Relaxed surfaces of KLiLu2O4 (P-3m1)

Miller indices refer to the conventional cell with roughly a = 3.4 Å, c = 12.1 Å. A slab's termination, or an adsorbate's site, needn't be the most stable one. Unless it was free, the lattice is the bulk crystal's, which may come from another functional.

A (0001) slab (2 K, 2 Li, 4 Lu and 8 O atoms), relaxed in r2SCAN:
16
Lattice="3.375 0 0 0 5.8456 0 0 0 27.4711" pbc="T T F"
Li 0 4.088 8.645
O 1.687 3.104 9.433
O 0 5.722 9.625
Lu 0 1.913 10.513
Lu 1.687 4.883 10.785
O 1.687 1.057 11.714
O 0 3.829 11.846
K 1.687 2.861 13.693
K 0 0.062 13.778
O 1.687 4.939 15.625
O 0 1.865 15.757
Lu 0 3.885 16.686
Lu 1.687 1.01 16.958
O 1.687 3.047 17.846
O 0 5.665 18.038
Li 1.687 4.681 18.826

A (0001) slab (1 K, 1 Li, 2 Lu and 4 O atoms), relaxed in r2SCAN with the first 3 atoms held:
8
Lattice="3.375 0 0 -1.6875 2.9228 0 0 0 25.5209" pbc="T T F"
Lu 1.687 0.974 10.87
O 0 0 11.965
Li 0 0 13.736
K 0 0 7.841
O 0 1.949 9.657
O 0 0 15.447
Lu 0 1.949 16.663
O 1.687 0.974 17.528

A (01-12) slab (4 K, 4 Li, 8 Lu and 16 O atoms), relaxed in r2SCAN:
32
Lattice="3.375 0 0 0 13.2683 0 0 0 24.9913" pbc="T T F"
O 0 6.94 8.215
K 1.687 11.849 8.265
Li 0 5.188 8.394
O 0 0.709 8.639
Lu 1.687 8.22 8.557
O 0 9.757 8.735
Lu 1.687 2.038 8.974
O 0 3.543 9.121
O 1.687 8.288 10.676
Lu 0 9.744 10.965
O 1.687 2.091 11.089
Li 1.687 6.593 11.177
K 0 13.198 11.227
Lu 0 3.592 11.382
O 1.687 11.138 11.359
O 1.687 4.943 11.775
O 0 9.613 13.217
O 0 3.418 13.633
Lu 1.687 10.964 13.61
K 1.687 1.358 13.764
Li 0 7.963 13.814
O 0 12.465 13.902
Lu 1.687 4.812 14.027
O 0 6.268 14.316
O 1.687 11.013 15.87
Lu 0 12.518 16.018
O 1.687 4.799 16.256
O 1.687 0.579 16.353
Lu 0 6.336 16.434
Li 1.687 9.368 16.597
K 0 2.707 16.726
O 1.687 7.616 16.776
